Relaxed structures from a DFT study of N on O's site in Y2O3 (Ia-3)

They can include metastable forms, forms that only their symmetry keeps from distorting, and reference structures, such as a clean host or a free molecule. Many lattices were held, and may come from another functional. Learned potentials proposed many of the starting structures, and made any amorphous part.

A supercell with the defect (1 N, 95 O and 64 Y atoms, net moment 1 μB), relaxed in HSE06:
160
Lattice="0 -10.6089 -10.6089 -10.6089 10.6089 0 10.6089 0 -10.6089" pbc="T T T"
O 6.793 -6.692 -20.171
O 9.563 -9.115 -19.838
O 1.383 -1.043 -19.728
Y 7.6 -5.31 -18.555
Y -2.304 0 -18.57
Y 5.3 -2.651 -18.209
Y -0.001 2.653 -18.213
O 9.226 -6.351 -17.398
O 3.922 -4.263 -17.403
O 1.387 1.055 -17.41
O 6.344 -6.801 -17.29
O 1.043 -3.814 -17.301
O -1.041 -1.487 -17.302
O 3.823 -1.377 -16.963
O -1.491 1.383 -16.964
O 6.79 -3.925 -16.949
Y 7.955 -7.611 -15.91
Y 0.005 -5.305 -15.916
Y 5.302 -5.308 -15.908
Y 2.663 -3.003 -15.925
Y -2.653 -2.295 -15.919
Y 0.005 0.016 -15.929
Y 2.658 2.31 -15.915
O 3.81 -6.687 -14.866
O -1.489 -3.919 -14.862
O 9.119 -3.924 -14.868
O 1.519 -1.352 -14.899
O -3.817 1.378 -14.868
O 1.399 -4.258 -14.455
O 4.265 -3.816 -14.533
O -4.26 -1.492 -14.532
O 6.348 -1.486 -14.532
O -1.381 -1.014 -14.459
O 1.049 1.5 -14.537
O -1.046 3.814 -14.532
O 3.922 -9.566 -14.424
O 6.684 -6.351 -14.422
O 3.93 1.051 -14.422
Y 0.023 -2.616 -13.679
Y 5.303 -7.957 -13.609
Y -2.314 -5.307 -13.264
Y 2.991 -5.303 -13.259
Y -3 -0.006 -13.261
Y 2.311 0.008 -13.265
Y 7.608 -0.001 -13.26
Y -2.304 5.303 -13.261
Y 0.001 -7.955 -12.912
Y -5.306 -2.65 -12.91
Y 5.303 -2.653 -12.914
Y -0.001 2.651 -12.913
O 1.381 -6.359 -12.088
O -3.919 -4.258 -12.09
O 6.686 -4.26 -12.099
O -6.691 -1.044 -12.1
O 3.922 -1.046 -12.101
O -1.383 1.042 -12.1
O 1.381 4.258 -12.1
O 4.261 -6.793 -11.989
N -1.021 -3.727 -11.968
O 1.045 -1.493 -12.006
O -4.259 1.493 -11.991
O 6.345 1.487 -11.99
O 4.258 3.81 -11.99
O -1.044 6.793 -11.99
O 1.491 -9.23 -11.653
O -1.497 -6.685 -11.655
O 3.814 -3.926 -11.655
O 6.793 -1.381 -11.653
O 1.486 1.377 -11.654
O -1.49 3.923 -11.653
O -3.838 -1.369 -11.646
Y 0.001 -10.607 -10.609
Y 2.656 -7.609 -10.608
Y -0.009 -5.339 -10.575
Y 5.305 -5.304 -10.611
Y -2.702 -2.971 -10.56
Y -7.955 -2.303 -10.609
Y 2.642 -2.311 -10.617
Y -5.312 0.01 -10.611
Y -0.008 -0.011 -10.618
Y 5.3 -0.006 -10.61
Y -2.652 2.303 -10.609
Y 7.952 2.299 -10.609
Y 2.649 2.996 -10.609
Y 0 5.304 -10.611
Y 5.301 5.296 -10.606
Y -2.652 7.608 -10.611
O 1.481 -3.933 -9.562
O -6.793 1.385 -9.56
O 3.812 1.376 -9.566
O -3.813 3.925 -9.563
O 1.491 6.684 -9.568
O -1.489 9.23 -9.569
O -1.496 -1.375 -9.549
O 1.057 -6.81 -9.214
O -4.292 -3.835 -9.209
O -6.346 -1.487 -9.229
O 4.254 -1.497 -9.232
O -1.042 1.488 -9.231
O 1.043 3.814 -9.23
O -4.259 6.795 -9.229
O -1.391 -4.255 -9.087
O 1.377 -1.05 -9.128
O -3.924 1.047 -9.118
O 6.682 1.039 -9.122
O -6.681 4.264 -9.118
O 3.92 4.252 -9.119
O -1.38 6.349 -9.121
Y -0.004 -2.654 -8.299
Y 5.302 2.647 -8.305
Y -5.302 2.656 -8.303
Y 0.001 7.957 -8.31
Y 2.308 -5.304 -7.951
Y -7.604 0.003 -7.958
Y -2.303 0.007 -7.951
Y 2.996 -0.006 -7.96
Y -2.999 5.306 -7.958
Y 2.302 5.303 -7.96
Y 0.002 2.651 -7.611
Y -5.305 7.957 -7.611
O -3.921 -1.044 -6.793
O 1.38 1.041 -6.795
O -1.379 4.26 -6.796
O -6.681 6.348 -6.79
O -3.925 9.566 -6.796
O 1.049 -3.814 -6.682
O -1.043 -1.487 -6.679
O -6.345 1.492 -6.684
O 4.257 1.485 -6.686
O -4.257 3.817 -6.679
O 3.814 -1.383 -6.35
O 1.49 3.922 -6.351
O -1.487 1.385 -6.346
O -9.117 3.929 -6.343
O -3.812 6.688 -6.35
Y -0.001 -5.304 -5.303
Y -2.652 -2.304 -5.303
Y -5.301 0.003 -5.305
Y 0 0 -5.302
Y 5.303 0 -5.304
Y 2.652 2.302 -5.305
Y -2.646 3.003 -5.305
Y -5.301 5.311 -5.304
Y -7.956 7.608 -5.302
O 1.489 -1.381 -4.259
O -3.811 1.386 -4.259
O -6.783 3.927 -4.26
O 1.043 1.492 -3.924
O -1.044 3.819 -3.923
O -6.347 6.795 -3.922
O -1.381 -1.044 -3.812
O -3.909 4.27 -3.802
O -9.227 6.348 -3.812
Y 0 -2.653 -3
Y -5.302 2.652 -2.999
Y 2.301 0 -2.652
Y -7.607 5.304 -2.652
O -1.381 1.046 -1.49
O -9.567 9.119 -1.379
O -6.793 6.683 -1.045
